Relaxed structures from a DFT study of Al on C's site next to O on C's site in C (Fd-3m)

They can include metastable forms and reference structures, such as a clean host or a free molecule. Learned potentials proposed many of the starting structures, and made any amorphous part.

A periodic cell (AlC254O, charge +1), relaxed in DD-r2SCAN (17.3% exact exchange):
256
Lattice="-7.0913 7.0913 7.0913 7.0913 -7.0913 7.0913 7.0913 7.0913 -7.0913" pbc="T T T"
C 6.192 6.196 -6.192
C 6.192 7.965 -4.423
C 7.829 6.087 -4.314
C 10.633 3.546 -3.548
C 5.304 5.311 -3.538
C 8.84 5.292 -3.519
C 7.05 7.069 -3.501
C 5.308 8.872 -3.539
C 9.747 2.658 -2.658
C 4.424 4.429 -2.656
C 4.425 7.974 -2.655
C 7.975 4.408 -2.635
C 6.17 6.205 -2.625
C 7.092 1.77 -1.771
C 5.318 3.545 -1.772
C 8.86 3.534 -1.761
C 3.542 5.321 -1.771
C 7.084 5.314 -1.761
C 5.3 7.088 -1.754
C 3.543 8.861 -1.775
C 9.747 0.887 -0.886
C 4.435 2.66 -0.887
C 7.977 2.653 -0.88
C 11.518 2.662 -0.889
C 2.658 4.439 -0.889
C 6.202 4.43 -0.88
C 9.747 4.431 -0.885
C 4.421 6.207 -0.876
C 7.975 6.204 -0.882
C 2.657 7.976 -0.886
C 6.2 7.976 -0.881
C 4.433 9.744 -0.888
C 2.658 11.49 -0.92
C 1.828 1.856 -0.083
C 7.092 0 0
C 10.631 0 0
C 5.323 1.773 0
C 8.861 1.77 0.003
C 12.397 1.772 0.001
C 7.092 3.544 0.003
C 10.633 3.547 0.001
C -0.001 3.557 0.001
C 3.551 3.555 -0.007
C 1.772 5.323 0
C 5.315 5.32 0.003
C 8.863 5.318 0.001
C 0.002 7.093 0.003
C 3.54 7.091 0.005
C 7.09 7.091 0.002
C 1.772 8.862 0
C 5.319 8.861 0.002
C 3.549 10.625 -0.006
C 1.794 12.366 -0.039
O 0.761 1.011 0.762
C 9.746 -0.885 0.889
C 4.443 0.887 0.886
C 7.977 0.885 0.888
C 11.514 0.887 0.886
C 2.667 2.671 0.899
C 6.209 2.662 0.888
C 9.747 2.659 0.886
C 0.885 4.441 0.886
C 4.435 4.437 0.891
C 7.978 4.433 0.887
C 2.656 6.208 0.889
C 6.204 6.206 0.888
C 0.886 7.977 0.888
C 4.43 7.977 0.888
C 2.659 9.746 0.885
C 0.884 11.511 0.886
C 7.091 -1.773 1.773
C 10.632 -1.773 1.773
Al 1.773 -0.002 1.774
C 5.323 0 1.773
C 8.862 0 1.773
C 12.397 0.001 1.772
C 3.588 1.812 1.795
C 7.092 1.773 1.773
C 10.631 1.773 1.773
C -0.085 1.856 1.829
C 8.862 3.546 1.773
C 1.771 3.557 1.772
C 5.335 3.563 1.776
C -0.002 5.323 1.773
C 3.544 5.322 1.773
C 7.095 5.323 1.773
C 1.772 7.092 1.773
C 5.317 7.092 1.773
C -0.002 8.862 1.773
C 3.545 8.863 1.773
C 1.771 10.631 1.773
C -0.041 12.366 1.795
C 9.747 -2.659 2.659
C 4.434 -0.882 2.655
C 7.976 -0.886 2.659
C 11.516 -0.89 2.663
C 6.208 0.888 2.661
C 9.746 0.884 2.658
C 0.898 2.671 2.669
C 4.464 2.692 2.659
C 7.978 2.659 2.658
C 11.515 2.662 2.659
C -0.89 4.439 2.659
C 2.662 4.438 2.663
C 6.214 4.442 2.658
C 9.749 4.432 2.657
C 0.887 6.208 2.658
C 4.431 6.207 2.659
C -0.887 7.976 2.658
C 2.657 7.978 2.659
C 0.883 9.746 2.661
C 4.431 9.75 2.658
C -0.921 11.49 2.659
C 2.653 11.521 2.655
C 2.776 1.034 2.777
C 7.09 -3.544 3.543
C 5.317 -1.771 3.544
C 8.862 -1.77 3.543
C 7.091 0 3.546
C 10.632 0 3.546
C 8.863 1.768 3.541
C 7.093 3.547 3.544
C 10.633 3.544 3.543
C -1.773 5.321 3.543
C 1.772 5.322 3.546
C 5.318 5.321 3.543
C 0.003 7.091 3.541
C 3.541 7.092 3.543
C 7.089 7.091 3.541
C -1.776 8.861 3.544
C 1.771 8.863 3.546
C 5.316 8.864 3.543
C 3.571 0.023 3.572
C 1.793 1.812 3.59
C 5.329 1.779 3.551
C -0.009 3.555 3.553
C 3.551 3.559 3.553
C -0.007 10.625 3.551
C 6.201 -4.429 4.428
C 4.428 -2.656 4.429
C 7.975 -2.653 4.425
C 2.653 -0.882 4.435
C 6.205 -0.885 4.433
C 9.747 -0.886 4.432
C 0.884 0.887 4.444
C 7.977 0.885 4.431
C 9.748 2.649 4.423
C -0.888 2.66 4.436
C 6.21 2.661 4.434
C -2.658 4.429 4.425
C 0.889 4.437 4.436
C 4.434 4.439 4.435
C 7.98 4.428 4.427
C -0.878 6.207 4.423
C 2.657 6.207 4.432
C 6.201 6.205 4.425
C -2.656 7.974 4.427
C 0.886 7.977 4.431
C 4.424 7.979 4.426
C -0.89 9.744 4.434
C 4.455 0.888 4.456
C 2.658 2.692 4.466
C 5.315 -3.544 5.317
C 8.867 -3.529 5.302
C 3.542 -1.771 5.318
C 7.09 -1.77 5.317
C 1.771 0 5.324
C 5.329 0.003 5.331
C 8.862 0 5.318
C -0.001 1.773 5.325
C 3.549 1.779 5.33
C 7.093 1.771 5.32
C -1.774 3.545 5.319
C 5.318 3.545 5.319
C 8.866 3.527 5.302
C 1.774 3.563 5.337
C -3.54 5.311 5.306
C 0.001 5.32 5.317
C 3.542 5.321 5.32
C 7.082 5.312 5.309
C -1.756 7.088 5.302
C 1.771 7.092 5.318
C 5.301 7.087 5.302
C -3.54 8.872 5.309
C 3.541 8.864 5.317
C 7.976 -4.409 6.182
C 6.201 -2.655 6.202
C 4.431 -0.885 6.206
C 7.976 -0.884 6.205
C 2.659 0.888 6.209
C 6.21 0.885 6.211
C 0.886 2.662 6.211
C 4.433 2.661 6.211
C 7.978 2.654 6.202
C -0.882 4.43 6.203
C 2.656 4.442 6.215
C 6.203 4.428 6.205
C -6.194 6.196 6.193
C -2.627 6.205 6.172
C 0.887 6.206 6.205
C 4.423 6.205 6.203
C -4.424 7.965 6.193
C -0.882 7.976 6.202
C 6.18 7.978 6.182
C 7.007 7.035 7.008
C 5.316 -1.77 7.092
C 3.544 0 7.093
C 1.772 1.773 7.094
C 5.319 1.771 7.094
C 0.001 3.544 7.093
C 3.543 3.547 7.094
C 7.09 3.54 7.091
C -1.762 5.314 7.086
C 1.771 5.323 7.096
C 5.308 5.312 7.084
C -3.503 7.069 7.052
C -4.315 6.087 7.831
C 6.18 -4.409 7.977
C 4.424 -2.653 7.976
C 2.657 -0.886 7.978
C 6.203 -0.884 7.978
C 0.886 0.885 7.979
C 4.43 0.885 7.978
C -0.881 2.653 7.979
C 2.657 2.659 7.979
C 6.2 2.654 7.979
C -2.637 4.408 7.977
C 0.885 4.433 7.979
C 4.425 4.428 7.982
C -0.883 6.204 7.976
C -3.52 5.292 8.841
C 5.301 -3.529 8.869
C 3.541 -1.77 8.864
C 1.772 0 8.863
C 5.317 0 8.864
C 0.002 1.77 8.863
C 3.54 1.768 8.864
C -1.762 3.534 8.861
C 1.771 3.546 8.864
C 5.3 3.527 8.867
C 0.887 -0.885 9.748
C 4.431 -0.886 9.749
C -0.888 0.887 9.749
C 2.656 0.884 9.748
C 4.421 2.649 9.749
C 0.885 2.659 9.749
C -0.887 4.431 9.749
C 1.772 -1.773 10.634
C 3.544 0 10.634
C 1.772 1.773 10.632
C 3.542 3.544 10.634
C 2.662 -0.89 11.517
C 0.885 0.887 11.515
C 2.658 2.662 11.516
C 1.771 0.001 12.399
C -0.001 1.772 12.398

A periodic cell (AlC254O, net moment 1 μB), relaxed in DD-r2SCAN (17.3% exact exchange):
256
Lattice="-7.0913 7.0913 7.0913 7.0913 -7.0913 7.0913 7.0913 7.0913 -7.0913" pbc="T T T"
C 4.432 6.202 -4.433
C 7.83 6.085 -4.326
C 10.633 3.547 -3.547
C 5.306 5.311 -3.541
C 8.839 5.294 -3.527
C 7.056 7.072 -3.513
C 6.2 2.653 -2.654
C 9.749 2.659 -2.657
C 4.424 4.431 -2.656
C 4.434 7.976 -2.663
C 7.976 4.41 -2.639
C 6.174 6.208 -2.632
C 3.537 1.781 -1.766
C 7.091 1.771 -1.769
C 10.637 1.772 -1.772
C 5.317 3.546 -1.771
C 8.861 3.535 -1.761
C 3.544 5.326 -1.772
C 7.086 5.316 -1.765
C 5.305 7.091 -1.759
C 3.548 8.861 -1.779
C 2.645 0.883 -0.872
C 6.207 0.887 -0.887
C 9.75 0.887 -0.884
C 4.433 2.665 -0.882
C 7.978 2.654 -0.88
C 2.662 4.449 -0.888
C 6.203 4.433 -0.881
C 9.749 4.431 -0.886
C 4.425 6.211 -0.879
C 7.976 6.205 -0.884
C 2.66 7.977 -0.889
C 4.435 9.744 -0.889
C 2.658 11.483 -0.92
C 7.091 0.001 0.002
C 10.635 -0.001 0
C 5.32 1.775 0.001
C 8.864 1.771 0.003
C 1.81 1.905 -0.021
C 7.092 3.545 0.002
C 3.564 3.576 0.001
C 1.774 5.332 0
C 5.322 5.328 0.003
C 0.001 7.095 0.003
C 3.543 7.095 0.003
C 1.773 8.861 -0.002
C 3.55 10.623 -0.007
C 1.79 12.354 -0.047
C 6.205 -0.886 0.886
C 9.748 -0.885 0.889
C 4.437 0.89 0.888
C 7.978 0.886 0.887
C 11.524 0.884 0.886
O 0.892 1.261 0.893
C 2.694 2.717 0.896
C 6.209 2.663 0.887
C 9.751 2.659 0.886
C 7.979 4.433 0.886
C 0.887 4.454 0.889
C 4.444 4.451 0.889
C 2.659 6.214 0.889
C 6.208 6.21 0.888
C 0.886 7.978 0.888
C 4.433 7.979 0.888
C 2.66 9.745 0.885
C 0.882 11.503 0.884
Al 1.714 0.021 1.716
C 7.09 -1.773 1.774
C 5.319 0.001 1.772
C 8.864 0 1.772
C 12.413 -0.005 1.761
C 3.583 1.816 1.794
C 7.092 1.772 1.77
C 10.638 1.772 1.771
C -0.022 1.905 1.812
C 8.865 3.545 1.771
C 1.781 3.583 1.783
C 5.336 3.564 1.775
C -0.002 5.332 1.775
C 3.55 5.332 1.775
C 7.096 5.323 1.773
C 1.772 7.096 1.774
C 5.32 7.095 1.774
C -0.003 8.861 1.775
C 3.546 8.864 1.774
C 1.77 10.629 1.771
C -0.049 12.354 1.791
C -0.873 0.883 2.647
C 6.204 -2.66 2.66
C 9.746 -2.659 2.66
C 4.428 -0.881 2.654
C 7.977 -0.885 2.658
C 6.206 0.888 2.659
C 9.751 0.884 2.655
C 0.895 2.717 2.696
C 4.462 2.692 2.659
C 7.979 2.654 2.653
C -0.889 4.448 2.664
C 6.214 4.439 2.656
C 2.666 4.453 2.668
C 0.887 6.214 2.661
C 4.433 6.211 2.659
C -0.89 7.977 2.662
C 2.658 7.98 2.659
C 0.883 9.745 2.662
C -0.922 11.483 2.659
C 2.652 11.521 2.653
C 2.762 1.015 2.764
C 7.09 -3.545 3.548
C 10.631 -3.547 3.547
C 5.314 -1.77 3.543
C 8.862 -1.768 3.542
C 7.091 0.001 3.544
C 10.638 0 3.542
C -1.768 1.781 3.538
C 5.327 1.777 3.549
C 8.865 1.766 3.538
C 7.094 3.538 3.536
C 10.636 3.544 3.541
C -1.774 5.326 3.545
C 5.319 5.32 3.542
C 8.862 5.315 3.543
C 0.002 7.095 3.545
C 3.542 7.095 3.543
C 7.09 7.09 3.545
C -1.781 8.861 3.55
C 1.772 8.864 3.548
C 5.317 8.864 3.547
C 3.566 0.025 3.567
C 1.792 1.816 3.584
C -0.001 3.576 3.566
C 3.551 3.561 3.553
C 1.773 5.332 3.551
C -0.009 10.623 3.552
C 6.204 -4.433 4.438
C 9.745 -4.428 4.432
C 4.428 -2.657 4.43
C 7.976 -2.648 4.426
C 2.652 -0.881 4.43
C 6.203 -0.883 4.431
C 9.75 -0.883 4.43
C 0.886 0.89 4.439
C 7.978 0.885 4.429
C 9.751 2.647 4.419
C -0.883 2.665 4.435
C 6.208 2.656 4.43
C -2.658 4.431 4.426
C 4.433 4.438 4.435
C 7.978 4.411 4.413
C 0.888 4.451 4.446
C -4.434 6.202 4.433
C -0.88 6.211 4.427
C 2.657 6.211 4.435
C 6.202 6.198 4.423
C -2.665 7.976 4.436
C 0.886 7.979 4.434
C 4.424 7.977 4.426
C 4.451 0.886 4.453
C 2.658 2.692 4.463
C 7.096 -5.326 5.326
C 5.317 -3.543 5.319
C 8.865 -3.523 5.306
C 3.541 -1.77 5.316
C 7.09 -1.765 5.316
C 1.771 0.001 5.32
C 5.327 0.004 5.329
C 8.864 0.002 5.316
C 0 1.775 5.322
C 3.547 1.777 5.329
C 7.092 1.769 5.318
C -1.772 3.546 5.318
C 5.315 3.538 5.317
C 8.867 3.521 5.297
C 1.773 3.564 5.337
C -3.542 5.311 5.307
C 0.001 5.328 5.323
C 3.54 5.32 5.321
C 7.088 5.282 5.288
C -1.761 7.091 5.306
C 1.772 7.095 5.322
C 5.299 7.087 5.301
C 4.436 -4.433 6.206
C 7.979 -4.391 6.187
C 6.2 -2.647 6.202
C 4.43 -0.883 6.205
C 7.977 -0.88 6.204
C -0.888 0.887 6.208
C 2.657 0.888 6.208
C 6.208 0.885 6.21
C 7.978 2.649 6.2
C 0.885 2.663 6.21
C 4.429 2.656 6.21
C -0.883 4.433 6.205
C 2.654 4.439 6.216
C 6.198 4.413 6.199
C -2.634 6.208 6.176
C 0.886 6.21 6.21
C 4.421 6.198 6.203
C 7.97 6.156 6.176
C 6.197 7.951 6.199
C 6.941 6.89 6.942
C 5.324 -5.326 7.098
C 3.546 -3.545 7.092
C 7.088 -3.518 7.09
C 1.772 -1.773 7.092
C 5.314 -1.765 7.091
C 0.001 0.001 7.093
C 3.542 0.001 7.092
C -1.77 1.771 7.092
C 1.769 1.772 7.094
C 5.316 1.769 7.094
C 0.001 3.545 7.094
C 3.534 3.538 7.096
C 7.087 3.532 7.089
C -1.766 5.316 7.087
C 1.771 5.323 7.098
C 5.287 5.282 7.089
C -3.515 7.072 7.058
C -4.328 6.085 7.832
C 6.186 -4.391 7.981
C 4.425 -2.648 7.978
C 2.656 -0.885 7.978
C 6.202 -0.88 7.979
C 0.885 0.886 7.98
C 4.427 0.885 7.979
C 6.198 2.649 7.979
C -0.881 2.654 7.98
C 2.651 2.654 7.98
C -2.64 4.41 7.977
C 0.885 4.433 7.981
C 4.412 4.411 7.98
C 6.175 6.156 7.972
C -3.529 5.294 8.84
C 5.304 -3.523 8.866
C 3.541 -1.768 8.864
C 1.771 0 8.865
C 5.314 0.002 8.866
C 0.002 1.771 8.865
C 3.536 1.766 8.867
C -1.763 3.535 8.862
C 1.769 3.545 8.866
C 5.295 3.521 8.868
C 3.541 5.315 8.864
C 4.43 -4.428 9.747
C 2.659 -2.659 9.748
C 0.887 -0.885 9.75
C 4.428 -0.883 9.752
C -0.886 0.887 9.752
C 2.654 0.884 9.753
C 4.418 2.647 9.753
C -2.658 2.659 9.751
C 0.884 2.659 9.753
C 3.54 0 10.64
C 1.769 1.772 10.639
C 0.884 0.884 11.526
C 1.759 -0.005 12.415

A periodic cell (AlC254O, charge -1), relaxed in DD-r2SCAN (17.3% exact exchange):
256
Lattice="-7.0913 7.0913 7.0913 7.0913 -7.0913 7.0913 7.0913 7.0913 -7.0913" pbc="T T T"
C 4.435 6.2 -4.436
C 7.839 6.077 -4.33
C 5.306 5.308 -3.543
C 8.836 5.294 -3.535
C 7.063 7.069 -3.524
C 9.753 2.657 -2.654
C 4.425 4.432 -2.657
C 4.438 7.977 -2.668
C 7.977 4.407 -2.641
C 6.177 6.208 -2.639
C 3.53 1.782 -1.76
C 7.09 1.77 -1.766
C 10.644 1.771 -1.767
C 5.317 3.546 -1.771
C 8.861 3.533 -1.762
C 3.546 5.331 -1.775
C 7.087 5.315 -1.769
C 5.308 7.092 -1.764
C 3.551 8.86 -1.783
C 2.631 0.886 -0.86
C 6.204 0.887 -0.885
C 9.755 0.887 -0.881
C 4.433 2.67 -0.881
C 7.979 2.653 -0.879
C 6.205 4.435 -0.883
C 9.75 4.431 -0.888
C 2.666 4.459 -0.891
C 4.429 6.215 -0.881
C 7.976 6.205 -0.888
C 2.661 7.978 -0.891
C 4.437 9.742 -0.89
C 2.661 11.472 -0.921
C 1.798 12.336 -0.056
C 7.09 0.002 0.004
C 10.641 -0.003 0.001
C 5.316 1.775 0.001
C 8.865 1.77 0.004
C 1.815 1.966 -0.018
C 7.092 3.545 0.002
C 3.578 3.597 0
C 1.775 5.34 -0.002
C 5.327 5.334 0.003
C 3.546 7.097 0.003
C 1.774 8.859 -0.003
C 3.553 10.617 -0.009
C 6.202 -0.886 0.886
C 9.751 -0.887 0.888
C 4.428 0.889 0.885
C 7.977 0.886 0.886
C 11.533 0.882 0.887
C 6.206 2.663 0.886
C 9.753 2.659 0.885
C 2.716 2.753 0.886
C 7.979 4.433 0.886
C 0.888 4.467 0.89
C 4.453 4.462 0.888
C 2.662 6.219 0.889
C 6.211 6.213 0.887
C 0.885 7.978 0.887
C 4.435 7.98 0.889
C 2.661 9.741 0.885
C 0.882 11.493 0.884
O 0.961 1.479 0.963
Al 1.524 0.012 1.526
C 7.088 -1.773 1.773
C 5.311 0.001 1.769
C 8.864 0 1.77
C 12.422 -0.015 1.753
C 3.561 1.808 1.782
C 7.09 1.77 1.768
C 10.642 1.771 1.769
C -0.02 1.966 1.817
C 8.865 3.544 1.769
C 1.787 3.606 1.789
C 5.331 3.563 1.774
C -0.003 5.34 1.776
C 3.555 5.34 1.777
C 7.095 5.322 1.774
C 1.774 7.099 1.776
C 5.324 7.097 1.777
C -0.005 8.859 1.775
C 3.549 8.862 1.776
C 1.77 10.624 1.772
C -0.057 12.336 1.8
C 4.417 -0.883 2.647
C -0.862 0.886 2.633
C 7.977 2.651 2.649
C 6.202 -2.661 2.66
C 9.746 -2.659 2.659
C 7.976 -0.883 2.654
C 6.2 0.887 2.654
C 9.753 0.883 2.652
C 2.695 0.969 2.697
C 4.448 2.684 2.655
C 0.885 2.753 2.717
C 6.212 4.436 2.656
C 9.749 4.433 2.656
C -0.892 4.459 2.668
C 2.669 4.465 2.671
C 0.888 6.219 2.663
C 4.438 6.214 2.664
C -0.893 7.978 2.663
C 2.663 7.98 2.664
C 0.884 9.741 2.663
C -0.923 11.472 2.663
C 2.651 11.518 2.652
C 7.09 -3.544 3.55
C 10.63 -3.548 3.547
C 5.309 -1.769 3.539
C 8.862 -1.764 3.538
C 3.535 0.022 3.536
C 7.087 0.002 3.54
C 10.641 0 3.537
C -1.761 1.782 3.531
C 5.317 1.775 3.542
C 8.866 1.764 3.534
C 7.093 3.532 3.532
C 10.636 3.544 3.54
C -1.777 5.331 3.547
C 5.321 5.321 3.546
C 8.86 5.312 3.544
C 0.001 7.097 3.547
C 3.542 10.637 3.544
C 1.78 1.808 3.562
C -0.001 3.597 3.58
C 3.548 3.56 3.55
C 1.776 5.34 3.556
C 3.551 7.096 3.552
C 7.091 7.089 3.552
C -1.785 8.86 3.553
C 1.774 8.862 3.55
C -0.01 10.617 3.554
C 6.209 -4.436 4.446
C 9.743 -4.425 4.433
C 4.427 -2.657 4.429
C 7.976 -2.641 4.422
C 2.645 -0.883 4.419
C 6.198 -0.881 4.426
C 9.752 -0.88 4.426
C 0.883 0.889 4.43
C 4.432 0.885 4.433
C 7.976 0.884 4.425
C 9.751 2.644 4.417
C -0.883 2.67 4.435
C 2.653 2.684 4.449
C 6.203 2.652 4.426
C -2.659 4.432 4.426
C 4.433 4.435 4.435
C 7.975 4.402 4.41
C -4.438 6.2 4.437
C -0.883 6.215 4.43
C 2.662 6.214 4.44
C 6.209 6.194 4.433
C -2.67 7.977 4.44
C 0.887 7.98 4.437
C 4.44 7.974 4.441
C -0.891 9.742 4.439
C 0.887 4.462 4.454
C 7.105 -5.327 5.343
C 5.319 -3.543 5.321
C 8.865 -3.509 5.3
C 3.538 -1.769 5.311
C 7.087 -1.759 5.311
C 1.768 0.001 5.312
C 5.316 0.005 5.317
C 8.864 0.004 5.313
C 0 1.775 5.318
C 3.54 1.775 5.319
C 7.089 1.767 5.313
C -1.773 3.546 5.318
C 5.314 3.534 5.315
C 8.867 3.514 5.293
C 1.772 3.563 5.333
C -3.544 5.308 5.308
C 0.001 5.334 5.329
C 3.545 5.321 5.323
C 7.094 5.271 5.288
C -1.765 7.092 5.31
C 1.775 7.097 5.325
C 5.329 7.086 5.331
C 4.444 -4.436 6.21
C 7.983 -4.367 6.177
C 6.198 -2.638 6.2
C 4.424 -0.881 6.2
C 7.976 -0.875 6.201
C -0.886 0.887 6.206
C 2.653 0.887 6.202
C 6.202 0.885 6.203
C 7.976 2.645 6.197
C 0.884 2.663 6.207
C 4.424 2.652 6.204
C -0.885 4.435 6.206
C 2.655 4.436 6.214
C 6.196 4.406 6.198
C 7.959 6.127 6.178
C -2.641 6.208 6.178
C 0.886 6.213 6.213
C 4.431 6.194 6.211
C 6.247 7.932 6.249
C 5.341 -5.327 7.107
C 3.548 -3.544 7.092
C 7.085 -3.501 7.087
C 1.771 -1.773 7.09
C 5.31 -1.759 7.088
C 0.002 0.002 7.091
C 3.538 0.002 7.089
C 7.089 0.006 7.091
C -1.768 1.77 7.091
C 1.766 1.77 7.092
C 5.312 1.767 7.09
C 0 3.545 7.093
C 3.53 3.532 7.095
C 7.086 3.526 7.088
C -1.77 5.315 7.088
C 1.772 5.322 7.097
C 5.286 5.271 7.095
C 7.061 6.894 7.063
C -3.526 7.069 7.065
C -4.332 6.077 7.841
C 6.176 -4.367 7.984
C 4.42 -2.641 7.978
C 2.653 -0.883 7.977
C 6.199 -0.875 7.978
C 0.885 0.886 7.979
C 4.423 0.885 7.978
C 6.196 2.645 7.978
C -0.881 2.653 7.98
C 2.647 2.651 7.979
C -2.643 4.407 7.979
C 0.884 4.433 7.98
C 4.408 4.402 7.977
C 6.176 6.127 7.961
C -3.536 5.294 8.838
C 5.298 -3.509 8.866
C 3.537 -1.764 8.863
C 1.768 0 8.866
C 5.311 0.004 8.866
C 0.002 1.77 8.867
C 3.532 1.764 8.867
C -1.763 3.533 8.863
C 1.768 3.544 8.866
C 5.292 3.514 8.869
C 3.542 5.312 8.862
C 4.431 -4.425 9.745
C 0.886 -0.887 9.752
C 4.424 -0.88 9.753
C -0.883 0.887 9.757
C 2.651 0.883 9.755
C 4.415 2.644 9.753
C -2.656 2.657 9.755
C 0.884 2.659 9.755
C 3.536 0 10.643
C -1.769 1.771 10.646
C 1.768 1.771 10.644
C 0.886 0.882 11.535
C 1.752 -0.015 12.424
